Relaxed structures from a DFT study of one Ag atom on free-standing monolayer 1H-MoS2 with one S vacancy in the upper face, at 4% biaxial tension

They can include metastable forms and reference structures, such as a clean host or a free molecule. Learned potentials proposed many of the starting structures, and made any amorphous part.

A slab (AgMo27S53, net moment 1 μB), relaxed in r2SCAN+rVV10:
81
Lattice="14.8468 8.5718 0 -14.8468 8.5718 0 0 0 17" pbc="T T F"
S -1.668 2.889 6.738
S 1.673 14.254 6.737
S 1.663 2.85 6.764
S -4.954 2.862 6.785
S 4.947 2.857 6.801
S -9.894 5.715 6.782
S -6.601 5.72 6.785
S -3.307 5.73 6.779
S 0.001 5.718 6.781
S 3.302 5.708 6.791
S 6.598 5.71 6.796
S 9.893 5.713 6.79
S -11.548 8.587 6.766
S -8.254 8.578 6.792
S -4.956 8.58 6.79
S -1.653 8.575 6.784
S 1.653 8.568 6.784
S 4.954 8.564 6.79
S 8.247 8.57 6.789
S 11.527 8.569 6.759
S 14.839 8.567 6.826
S -6.604 11.431 6.796
S -3.303 11.428 6.787
S 0.001 11.422 6.783
S 3.31 11.415 6.778
S 6.601 11.425 6.785
S -1.668 14.269 6.755
Mo -1.689 1.017 8.239
Mo 0.032 15.167 8.232
Mo 1.663 0.965 8.284
Mo -6.601 3.814 8.302
Mo -3.3 3.826 8.294
Mo -0.003 3.796 8.283
Mo 3.294 3.805 8.314
Mo 6.596 3.809 8.318
Mo -8.25 6.669 8.304
Mo -4.953 6.673 8.305
Mo -1.654 6.67 8.298
Mo 1.651 6.665 8.302
Mo 4.948 6.662 8.312
Mo 8.248 6.666 8.31
Mo 11.552 6.67 8.296
Mo -9.905 9.524 8.315
Mo -6.604 9.527 8.312
Mo -3.301 9.527 8.306
Mo 0.002 9.52 8.3
Mo 3.303 9.519 8.304
Mo 6.601 9.522 8.308
Mo 9.898 9.528 8.303
Mo -4.951 12.382 8.309
Mo -1.649 12.379 8.3
Mo 1.664 12.372 8.292
Mo 4.949 12.377 8.299
Mo 3.287 15.244 8.285
S 1.618 2.831 9.812
S -4.947 2.865 9.814
S -1.639 2.856 9.804
S 4.944 2.856 9.833
S -6.601 5.717 9.822
S -3.301 5.722 9.819
S -0.002 5.704 9.807
S 3.292 5.713 9.828
S 6.599 5.716 9.832
S 9.905 5.719 9.82
S -11.59 8.561 9.812
S -8.254 8.568 9.828
S -4.95 8.575 9.826
S -1.648 8.571 9.82
S 1.649 8.569 9.821
S 4.951 8.57 9.826
S 8.253 8.573 9.825
S 11.59 8.586 9.795
S -6.598 11.43 9.832
S -3.296 11.433 9.823
S 0.006 11.428 9.812
S 3.304 11.424 9.819
S 6.598 11.431 9.821
S -1.618 14.315 9.793
S 1.65 14.296 9.801
S 4.939 14.29 9.809
Ag -0.033 17.121 10.263

A slab (AgMo27S53, net moment 1 μB), relaxed in r2SCAN+rVV10:
81
Lattice="14.8468 8.5718 0 -14.8468 8.5718 0 0 0 17" pbc="T T F"
S 1.665 2.914 6.738
S -1.673 14.277 6.737
S 0.006 0.018 6.826
S -4.949 2.88 6.801
S -1.665 2.872 6.765
S 4.952 2.885 6.785
S -9.895 5.736 6.79
S -6.6 5.733 6.795
S -3.304 5.731 6.791
S -0.003 5.741 6.781
S 6.599 5.743 6.785
S 9.892 5.738 6.781
S 3.305 5.754 6.779
S -11.528 8.591 6.758
S -8.249 8.594 6.788
S -4.955 8.587 6.79
S -1.655 8.591 6.784
S 1.651 8.599 6.784
S 4.953 8.603 6.79
S 8.251 8.601 6.792
S 11.546 8.611 6.765
S -6.603 11.448 6.785
S -3.312 11.438 6.778
S -0.003 11.446 6.784
S 3.3 11.452 6.788
S 6.602 11.454 6.795
S 1.664 14.293 6.757
Mo 1.689 1.041 8.237
Mo -0.037 15.192 8.234
Mo -1.665 0.985 8.285
Mo -6.598 3.832 8.317
Mo -3.297 3.828 8.314
Mo 0 3.819 8.284
Mo 3.298 3.85 8.294
Mo 6.599 3.837 8.302
Mo -11.554 6.693 8.296
Mo -8.25 6.689 8.309
Mo -4.95 6.685 8.312
Mo -1.653 6.688 8.303
Mo 1.652 6.693 8.299
Mo 4.95 6.696 8.305
Mo 8.247 6.693 8.303
Mo 11.558 6.695 8.284
Mo -6.603 9.545 8.307
Mo -3.305 9.542 8.304
Mo -0.004 9.544 8.301
Mo 9.903 9.547 8.314
Mo -9.9 9.551 8.302
Mo 3.299 9.551 8.307
Mo 6.602 9.55 8.312
Mo -4.951 12.4 8.299
Mo -1.666 12.395 8.293
Mo 1.646 12.403 8.301
Mo 4.948 12.406 8.309
S -4.947 2.879 9.833
S -1.62 2.852 9.812
S 1.637 2.878 9.803
S 4.944 2.888 9.814
S -9.907 5.742 9.82
S -6.601 5.739 9.832
S -3.295 5.736 9.828
S 0 5.727 9.808
S 3.299 5.745 9.819
S 6.599 5.74 9.822
S 9.906 5.742 9.808
S -11.592 8.609 9.794
S -8.255 8.596 9.824
S -4.953 8.593 9.826
S -1.652 8.592 9.821
S 1.646 8.594 9.82
S 4.948 8.599 9.826
S 8.252 8.591 9.828
S 11.587 8.583 9.811
S -3.306 11.448 9.819
S -6.6 11.455 9.821
S -0.009 11.451 9.813
S 3.294 11.456 9.824
S 6.596 11.453 9.832
S -1.654 14.32 9.802
S 1.615 14.339 9.794
Ag -14.813 8.572 10.263

A slab (AgMo27S53, net moment 1 μB), relaxed in r2SCAN+rVV10:
81
Lattice="14.8468 8.5718 0 -14.8468 8.5718 0 0 0 17" pbc="T T F"
Ag 13.261 9.469 6.144
S -1.658 2.94 7.748
S -4.961 2.866 7.804
S 1.671 2.875 7.765
S -9.893 5.712 7.808
S -6.602 5.72 7.811
S -3.31 5.741 7.805
S 0.012 5.736 7.807
S 3.308 5.725 7.81
S 6.596 5.711 7.818
S 11.48 8.533 7.76
S -11.519 8.574 7.768
S -8.244 8.571 7.812
S -4.956 8.575 7.817
S -1.651 8.575 7.812
S 1.657 8.578 7.812
S 4.95 8.57 7.818
S 8.227 8.567 7.811
S -9.892 11.429 7.815
S -6.606 11.421 7.817
S -3.311 11.415 7.808
S 0.005 11.419 7.807
S 3.311 11.417 7.807
S 6.596 11.426 7.811
S 1.68 14.243 7.755
S -4.965 14.265 7.812
S -1.673 14.254 7.764
S 0.028 17.119 7.864
Mo -1.696 1.013 9.245
Mo 0.028 15.153 9.236
Mo -6.602 3.813 9.323
Mo -3.307 3.831 9.308
Mo 0.017 3.811 9.301
Mo 3.299 3.814 9.318
Mo -11.559 6.673 9.307
Mo -8.249 6.668 9.328
Mo -4.953 6.672 9.332
Mo -1.65 6.672 9.325
Mo 1.657 6.675 9.327
Mo 4.95 6.666 9.336
Mo 8.245 6.662 9.332
Mo -13.149 9.548 9.261
Mo -9.899 9.518 9.324
Mo -6.605 9.521 9.337
Mo -3.302 9.522 9.333
Mo 0.003 9.523 9.328
Mo 3.303 9.525 9.335
Mo 6.596 9.523 9.334
Mo 9.883 9.527 9.311
Mo -8.25 12.379 9.336
Mo -4.956 12.37 9.331
Mo -1.655 12.373 9.312
Mo 1.664 12.377 9.318
Mo 4.949 12.379 9.327
Mo -3.298 15.217 9.309
S -1.624 2.844 10.803
S 1.629 2.824 10.819
S -4.945 2.859 10.832
S 4.939 2.853 10.843
S -9.911 5.721 10.834
S -6.603 5.714 10.848
S -3.3 5.716 10.844
S 0.007 5.708 10.832
S 3.297 5.711 10.848
S -11.595 8.566 10.824
S -1.647 8.571 10.848
S 8.253 8.573 10.847
S 11.591 8.575 10.791
S -3.296 11.429 10.846
S 0.001 11.435 10.834
S 3.301 11.432 10.849
S 6.599 11.433 10.848
S -4.942 14.28 10.841
S -1.618 14.307 10.806
S 1.641 14.314 10.821
S 6.599 5.712 10.855
S -8.258 8.567 10.852
S -4.952 8.572 10.854
S 1.651 8.575 10.851
S 4.95 8.571 10.855
S -6.603 11.425 10.856

A slab (AgMo27S53, net moment 1 μB), relaxed in r2SCAN+rVV10:
81
Lattice="14.8468 8.5718 0 -14.8468 8.5718 0 0 0 17" pbc="T T F"
Ag -1.539 16.253 6.081
S -1.661 2.868 7.846
S 1.669 2.912 7.812
S -11.507 8.558 7.83
S 11.547 8.577 7.846
S -1.673 14.265 7.828
S 1.677 14.265 7.844
S -4.953 2.867 7.882
S 4.956 2.864 7.868
S -9.888 5.71 7.878
S -6.596 5.712 7.882
S -3.302 5.713 7.878
S -0.002 5.725 7.87
S 3.305 5.736 7.867
S 6.596 5.719 7.875
S 9.889 5.713 7.876
S -8.238 8.567 7.872
S -4.953 8.562 7.879
S -1.653 8.567 7.874
S 1.652 8.577 7.874
S 4.948 8.579 7.879
S 8.234 8.574 7.875
S -6.602 11.424 7.875
S -3.316 11.408 7.868
S 0.005 11.417 7.872
S 3.305 11.426 7.876
S 6.599 11.431 7.881
S -0.003 17.132 7.945
Mo 1.704 1.022 9.282
Mo -0.013 15.16 9.328
Mo -1.673 0.987 9.36
Mo -6.598 3.811 9.4
Mo -3.293 3.809 9.395
Mo 0.001 3.803 9.37
Mo 3.297 3.827 9.374
Mo 6.598 3.813 9.389
Mo -11.547 6.667 9.382
Mo -8.244 6.666 9.396
Mo -4.947 6.661 9.401
Mo -1.652 6.667 9.392
Mo 1.653 6.673 9.388
Mo 4.949 6.673 9.395
Mo 8.243 6.669 9.392
Mo 11.548 6.669 9.384
Mo -9.893 9.522 9.377
Mo -6.6 9.521 9.396
Mo -3.304 9.517 9.393
Mo -0.002 9.521 9.389
Mo 3.299 9.528 9.397
Mo 6.597 9.527 9.398
Mo 9.886 9.528 9.38
Mo -4.952 12.376 9.389
Mo -1.663 12.362 9.37
Mo 1.653 12.381 9.388
Mo 4.952 12.381 9.397
S -1.612 2.834 10.904
S 1.634 2.835 10.874
S 4.94 2.858 10.895
S -9.901 5.72 10.908
S -6.598 5.713 10.919
S -3.293 5.71 10.916
S 0.003 5.706 10.897
S 3.297 5.716 10.907
S 6.597 5.715 10.912
S 9.899 5.716 10.902
S -11.596 8.592 10.864
S -8.256 8.573 10.91
S -4.951 8.568 10.916
S -1.65 8.569 10.911
S 1.646 8.573 10.911
S 4.947 8.575 10.916
S 8.251 8.575 10.912
S 11.582 8.572 10.887
S -6.602 11.429 10.91
S -3.299 11.424 10.906
S -0.009 11.432 10.899
S 3.297 11.434 10.914
S 6.599 11.43 10.918
S 9.901 11.422 10.91
S -1.646 14.298 10.882
S 1.632 14.315 10.888

A slab (AgMo27S53, net moment 1 μB), relaxed in r2SCAN+rVV10:
81
Lattice="14.8468 8.5718 0 -14.8468 8.5718 0 0 0 17" pbc="T T F"
Ag -0.001 1.779 6.083
S -1.657 2.889 7.827
S 1.653 2.856 7.845
S -11.535 8.578 7.845
S 11.516 8.561 7.844
S 1.686 14.244 7.81
S -1.682 14.26 7.829
S -0.01 0.01 7.945
S -9.889 5.712 7.868
S -6.602 5.721 7.872
S -3.31 5.74 7.866
S 0.001 5.723 7.874
S 3.307 5.726 7.872
S 6.599 5.714 7.879
S 9.888 5.71 7.876
S -8.249 8.576 7.877
S -4.957 8.581 7.878
S -1.654 8.578 7.872
S 1.654 8.573 7.872
S 4.954 8.57 7.877
S 8.242 8.57 7.875
S -9.889 11.429 7.881
S -6.604 11.429 7.88
S -3.31 11.424 7.87
S 0.001 11.422 7.865
S 3.313 11.415 7.864
S 6.601 11.426 7.873
S 9.884 11.432 7.871
Mo -1.712 1.004 9.329
Mo 0.032 15.158 9.28
Mo -6.602 3.814 9.388
Mo -3.31 3.831 9.369
Mo 0 3.809 9.383
Mo 3.307 3.819 9.379
Mo 6.598 3.81 9.398
Mo -11.555 6.671 9.369
Mo -8.249 6.67 9.39
Mo -4.954 6.676 9.392
Mo -1.655 6.674 9.387
Mo 1.653 6.671 9.389
Mo 4.95 6.668 9.396
Mo 8.245 6.666 9.395
Mo 11.546 6.668 9.381
Mo -13.158 9.529 9.359
Mo -9.903 9.521 9.394
Mo -6.606 9.527 9.399
Mo -3.303 9.528 9.393
Mo 0.001 9.524 9.386
Mo 3.304 9.523 9.392
Mo 6.601 9.524 9.395
Mo 9.894 9.522 9.387
Mo -4.954 12.38 9.394
Mo -1.655 12.38 9.375
Mo 1.665 12.376 9.372
Mo 4.951 12.377 9.386
S 1.631 2.829 10.887
S -4.944 2.865 10.897
S -1.642 2.85 10.883
S 4.94 2.859 10.909
S -6.602 5.717 10.91
S -3.305 5.719 10.904
S -0.001 5.715 10.9
S 3.298 5.712 10.91
S 6.598 5.715 10.916
S -11.589 8.552 10.903
S -8.257 8.57 10.915
S -4.952 8.577 10.914
S -1.649 8.576 10.908
S 1.65 8.574 10.909
S 4.951 8.573 10.914
S 8.252 8.572 10.912
S 11.58 8.574 10.888
S -6.601 11.431 10.917
S -3.296 11.436 10.908
S 0.004 11.438 10.892
S 3.301 11.431 10.905
S 6.6 11.432 10.909
S -4.944 14.288 10.906
S -1.609 14.319 10.862
S 1.637 14.312 10.873
S 4.938 14.289 10.895

A slab (AgMo27S53, net moment 1 μB), relaxed in r2SCAN+rVV10:
81
Lattice="14.8468 8.5718 0 -14.8468 8.5718 0 0 0 17" pbc="T T F"
Ag -0.009 0.047 6.737
S -1.656 2.823 7.205
S 1.625 2.822 7.206
S 4.938 2.859 7.187
S -9.923 5.729 7.193
S -6.616 5.721 7.179
S -3.313 5.718 7.176
S -0.015 5.714 7.18
S 3.282 5.717 7.176
S 6.585 5.721 7.18
S 9.89 5.728 7.192
S -11.571 8.572 7.198
S -8.257 8.577 7.181
S -4.961 8.579 7.175
S -1.665 8.579 7.169
S 1.634 8.578 7.169
S 4.93 8.579 7.175
S 8.226 8.577 7.181
S 11.539 8.572 7.197
S -6.611 11.438 7.179
S -3.316 11.443 7.173
S -0.015 11.441 7.169
S 3.285 11.443 7.173
S 6.58 11.438 7.179
S 9.878 11.432 7.186
S -1.655 14.334 7.19
S 1.625 14.335 7.188
Mo -3.317 3.816 8.698
Mo -0.016 3.812 8.704
Mo 3.286 3.816 8.699
Mo 6.587 3.817 8.699
Mo -11.574 6.683 8.717
Mo -8.26 6.676 8.701
Mo -4.962 6.674 8.693
Mo -1.664 6.675 8.691
Mo 1.633 6.675 8.692
Mo 4.93 6.674 8.694
Mo 8.228 6.676 8.702
Mo 11.542 6.683 8.716
Mo -9.899 9.524 8.707
Mo -6.608 9.531 8.696
Mo -3.311 9.535 8.689
Mo -0.016 9.534 8.684
Mo 3.279 9.535 8.689
Mo 6.576 9.531 8.696
Mo 9.867 9.524 8.706
Mo -4.962 12.389 8.698
Mo -1.663 12.396 8.687
Mo 1.632 12.395 8.687
Mo 4.931 12.389 8.697
Mo 8.228 12.389 8.698
Mo -0.014 15.228 8.716
Mo -13.136 9.536 8.765
Mo 13.104 9.537 8.764
S -0.017 0.017 10.173
S -1.672 2.887 10.242
S 1.64 2.886 10.243
S 4.94 2.867 10.216
S -6.61 5.722 10.215
S -3.314 5.724 10.212
S -0.016 5.727 10.21
S 3.283 5.724 10.213
S 6.578 5.722 10.216
S 9.88 5.719 10.219
S -8.247 8.577 10.222
S -4.955 8.58 10.21
S -1.662 8.582 10.206
S 1.631 8.582 10.206
S 4.924 8.58 10.21
S 8.216 8.578 10.221
S -6.609 11.435 10.216
S -3.308 11.437 10.21
S -0.015 11.438 10.2
S 3.277 11.437 10.209
S 6.578 11.436 10.216
S 9.876 11.439 10.215
S -1.652 14.287 10.235
S 1.621 14.286 10.236
S 4.935 14.291 10.219
S -11.526 8.578 10.263
S 11.493 8.577 10.261

A slab (AgMo27S53, net moment 1 μB), relaxed in r2SCAN+rVV10:
81
Lattice="14.8468 8.5718 0 -14.8468 8.5718 0 0 0 17" pbc="T T F"
Ag 0.034 17.107 6.737
S -1.62 2.813 7.189
S 1.637 2.838 7.197
S -6.601 5.699 7.169
S -3.295 5.696 7.174
S 0 5.687 7.194
S 3.299 5.705 7.182
S 6.599 5.7 7.179
S 11.587 8.544 7.188
S -11.592 8.569 7.206
S -8.255 8.556 7.176
S -4.953 8.552 7.175
S -1.652 8.552 7.18
S 1.646 8.554 7.181
S 4.948 8.558 7.175
S 8.252 8.551 7.172
S -9.902 11.419 7.187
S -6.6 11.414 7.18
S -3.306 11.407 7.182
S -0.008 11.411 7.188
S 3.295 11.416 7.177
S 6.596 11.413 7.169
S 9.9 11.411 7.168
S -4.941 14.274 7.191
S -1.653 14.28 7.198
S 1.616 14.298 7.206
S 4.94 14.274 7.18
Mo -3.296 3.788 8.688
Mo 0.001 3.779 8.717
Mo 3.299 3.81 8.707
Mo -8.25 6.649 8.692
Mo -4.95 6.645 8.689
Mo -1.653 6.649 8.699
Mo 1.652 6.653 8.703
Mo 4.95 6.656 8.696
Mo 8.248 6.652 8.697
Mo -9.9 9.51 8.699
Mo -6.603 9.505 8.693
Mo -3.305 9.502 8.697
Mo -0.004 9.503 8.7
Mo 3.299 9.51 8.694
Mo 6.602 9.51 8.689
Mo 9.903 9.506 8.686
Mo 13.182 9.518 8.716
Mo -8.248 12.369 8.699
Mo -4.951 12.36 8.701
Mo -1.665 12.356 8.708
Mo 1.646 12.363 8.7
Mo 4.949 12.365 8.692
Mo 8.249 12.364 8.684
Mo -3.288 15.227 8.715
Mo 3.293 15.225 8.705
Mo 1.688 1.001 8.763
Mo -0.035 15.151 8.767
S -1.665 2.832 10.236
S -6.6 5.693 10.206
S -3.304 5.691 10.21
S -0.003 5.701 10.22
S 3.305 5.714 10.222
S 6.599 5.703 10.216
S -4.955 8.547 10.211
S -11.529 8.551 10.242
S -8.249 8.553 10.212
S -1.655 8.551 10.217
S 1.651 8.559 10.217
S 4.953 8.563 10.211
S 8.251 8.561 10.208
S 11.546 8.57 10.234
S -9.894 11.417 10.216
S -6.602 11.408 10.216
S -3.312 11.399 10.222
S -0.003 11.406 10.217
S 3.301 11.412 10.213
S 6.602 11.414 10.206
S 9.898 11.411 10.2
S -4.954 14.27 10.218
S 1.665 14.253 10.244
S 4.952 14.267 10.211
S 0.006 17.122 10.174
S 1.666 2.874 10.263
S -1.674 14.237 10.263

A slab (AgMo27S53, net moment 1 μB), relaxed in r2SCAN+rVV10:
81
Lattice="14.8468 8.5718 0 -14.8468 8.5718 0 0 0 17" pbc="T T F"
Ag -0.013 15.315 6.144
S 1.721 14.242 7.744
S -4.956 2.872 7.807
S -1.673 2.91 7.756
S 1.665 2.885 7.77
S 4.951 2.867 7.815
S -9.872 5.719 7.806
S -6.591 5.723 7.812
S -3.305 5.736 7.807
S 0 5.725 7.808
S 3.3 5.723 7.813
S 6.587 5.716 7.817
S 9.87 5.717 7.81
S -11.522 8.588 7.766
S -8.236 8.579 7.81
S -4.952 8.578 7.817
S -1.654 8.575 7.81
S 1.653 8.571 7.81
S 4.949 8.569 7.817
S 8.23 8.575 7.808
S 11.506 8.574 7.763
S -6.604 11.434 7.817
S -3.315 11.419 7.808
S 0.001 11.419 7.801
S 3.318 11.411 7.804
S 6.601 11.432 7.811
S -1.719 14.253 7.756
S -0.008 0.044 7.86
Mo -1.711 1.023 9.235
Mo 0.031 15.174 9.239
Mo 1.692 0.985 9.262
Mo -6.599 3.818 9.328
Mo -3.297 3.83 9.318
Mo -0.001 3.802 9.308
Mo 3.293 3.816 9.325
Mo 6.594 3.814 9.336
Mo -11.537 6.686 9.299
Mo -8.238 6.675 9.328
Mo -4.947 6.676 9.335
Mo -1.652 6.674 9.327
Mo 1.65 6.671 9.328
Mo 4.943 6.668 9.338
Mo 8.234 6.671 9.33
Mo 11.528 6.685 9.306
Mo -9.895 9.527 9.319
Mo -6.6 9.531 9.336
Mo -3.302 9.528 9.332
Mo 0.001 9.525 9.321
Mo 3.301 9.523 9.331
Mo 6.595 9.528 9.333
Mo 9.888 9.53 9.312
Mo -4.955 12.387 9.33
Mo -1.655 12.373 9.307
Mo 1.664 12.369 9.305
Mo 4.953 12.384 9.324
S -1.632 2.84 10.82
S 1.62 2.823 10.824
S -4.944 2.861 10.835
S 4.94 2.856 10.845
S -9.9 5.729 10.831
S -3.296 5.721 10.849
S -0.001 5.705 10.834
S 9.896 5.729 10.839
S -11.587 8.574 10.818
S -8.253 8.577 10.849
S -1.646 8.577 10.846
S 1.646 8.575 10.847
S 8.249 8.579 10.846
S 11.58 8.593 10.805
S -3.295 11.439 10.844
S 0.003 11.438 10.829
S 3.299 11.433 10.842
S 6.598 11.437 10.848
S -1.624 14.329 10.785
S 1.65 14.321 10.799
S -6.596 5.72 10.851
S 3.289 5.713 10.852
S 6.592 5.718 10.856
S -4.949 8.579 10.855
S 4.947 8.575 10.854
S -6.6 11.436 10.854
